Relaxed crystal structures

Ba2Pd2Si (Fdd2), relaxed in r2SCAN:
{"group": "Fdd2", "cell": {"a": 10.793, "b": 15.459, "c": 6.21}, "sites": [["Ba", "16b", 0.1695, 0.05, 0], ["Pd", "16b", 0.1559, 0.1207, 0.5085], ["Si", "8a", 0, 0, 0.4552]]}

LaPd2Si (Pnma), relaxed in r2SCAN:
{"group": "Pnma", "cell": {"a": 7.701, "b": 6.854, "c": 5.819}, "sites": [["La", "4c", 0.0315, 0.25, 0.6513], ["Pd", "8d", 0.1709, 0.0517, 0.0918], ["Si", "4c", 0.3714, 0.25, 0.3465]]}

Ba4Pd3Si5 (R3), relaxed in r2SCAN:
{"group": "R3", "cell": {"a": 9.435, "c": 11.757}, "sites": [["Ba", "3a", 0, 0, 0.134], ["Ba", "9b", 0.0806, 0.6612, 0.2961], ["Si", "3a", 0, 0, 0.4172], ["Pd", "9b", 0.9012, 0.3002, 0.2036], ["Si", "3a", 0, 0, 0.8515], ["Si", "9b", 0.6078, 0.7148, 0.0568]]}

Ba4Pd3Si5 (R3), relaxed in PBEsol:
{"group": "R3", "cell": {"a": 9.33, "c": 11.621}, "sites": [["Ba", "3a", 0, 0, 0.134], ["Ba", "9b", 0.081, 0.6624, 0.2963], ["Si", "3a", 0, 0, 0.4186], ["Pd", "9b", 0.901, 0.2993, 0.2033], ["Si", "3a", 0, 0, 0.851], ["Si", "9b", 0.6091, 0.7157, 0.0567]]}

Ba4Pd5Si3 (R3), relaxed in r2SCAN:
{"group": "R3", "cell": {"a": 9.71, "c": 11.345}, "sites": [["Ba", "3a", 0, 0, 0.137], ["Ba", "9b", 0.0775, 0.651, 0.3078], ["Pd", "3a", 0, 0, 0.4205], ["Pd", "9b", 0.9166, 0.2916, 0.2121], ["Pd", "3a", 0, 0, 0.8457], ["Si", "9b", 0.5943, 0.7091, 0.0666]]}

Ti4Pd3Si4 (Pm), relaxed in r2SCAN:
{"group": "Pm", "cell": {"a": 6.284, "b": 3.744, "c": 7.263, "beta": 89.17}, "sites": [["Ti", "1a", 0.0293, 0, 0.6764], ["Ti", "1a", 0.5106, 0, 0.8128], ["Ti", "1b", 0.9695, 0.5, 0.3012], ["Ti", "1b", 0.4646, 0.5, 0.1769], ["Pd", "1a", 0.6399, 0, 0.4317], ["Pd", "1b", 0.8451, 0.5, 0.9313], ["Pd", "1b", 0.3434, 0.5, 0.5585], ["Si", "1a", 0.7482, 0, 0.1129], ["Si", "1a", 0.2441, 0, 0.3518], ["Si", "1b", 0.224, 0.5, 0.8894], ["Si", "1b", 0.7401, 0.5, 0.6156]]}

Ti3Pd2Si3 (Cmcm), relaxed in r2SCAN:
{"group": "Cmcm", "cell": {"a": 3.76, "b": 10.183, "c": 12.521}, "sites": [["Ti", "8f", 0, 0.4406, 0.1221], ["Ti", "4c", 0, 0.1347, 0.25], ["Pd", "8f", 0, 0.7266, 0.0887], ["Si", "8f", 0, 0.0982, 0.0436], ["Si", "4c", 0, 0.858, 0.25]]}

Sc4Pd3Si5 (Pm), relaxed in r2SCAN:
{"group": "Pm", "cell": {"a": 6.571, "b": 4.034, "c": 7.416, "beta": 87.61}, "sites": [["Sc", "1a", 0.0293, 0, 0.6764], ["Sc", "1a", 0.5357, 0, 0.7962], ["Sc", "1b", 1.0146, 0.5, 0.2808], ["Sc", "1b", 0.5151, 0.5, 0.1715], ["Si", "1a", 0.2287, 0, 0.0702], ["Pd", "1a", 0.6862, 0, 0.4126], ["Pd", "1b", 0.8458, 0.5, 0.9042], ["Pd", "1b", 0.3657, 0.5, 0.5588], ["Si", "1a", 0.8164, 0, 0.0889], ["Si", "1a", 0.3055, 0, 0.3811], ["Si", "1b", 0.2363, 0.5, 0.8802], ["Si", "1b", 0.7504, 0.5, 0.5876]]}

Ba4Pd3Si5 (P-6m2), relaxed in r2SCAN:
{"group": "P-6m2", "cell": {"a": 8.414, "c": 5.059}, "sites": [["Ba", "1a", 0, 0, 0], ["Ba", "3j", 0.4989, 0.5011, 0], ["Si", "1f", "2/3", "1/3", 0.5], ["Pd", "3k", 0.1673, 0.8327, 0.5], ["Si", "1d", "1/3", "2/3", 0.5], ["Si", "3k", 0.8294, 0.1706, 0.5]]}

Ba4Pd3Si5 (Pmm2), relaxed in r2SCAN:
{"group": "Pmm2", "cell": {"a": 4.501, "b": 4.689, "c": 14.542}, "sites": [["Ba", "1a", 0, 0, 0], ["Ba", "1b", 0, 0.5, 0.2493], ["Ba", "1d", 0.5, 0.5, 0.5054], ["Ba", "1c", 0.5, 0, 0.7499], ["Si", "1a", 0, 0, 0.419], ["Pd", "1b", 0, 0.5, 0.6702], ["Pd", "1d", 0.5, 0.5, 0.9121], ["Pd", "1c", 0.5, 0, 0.1614], ["Si", "1a", 0, 0, 0.583], ["Si", "1b", 0, 0.5, 0.8361], ["Si", "1d", 0.5, 0.5, 0.0779], ["Si", "1c", 0.5, 0, 0.3293]]}
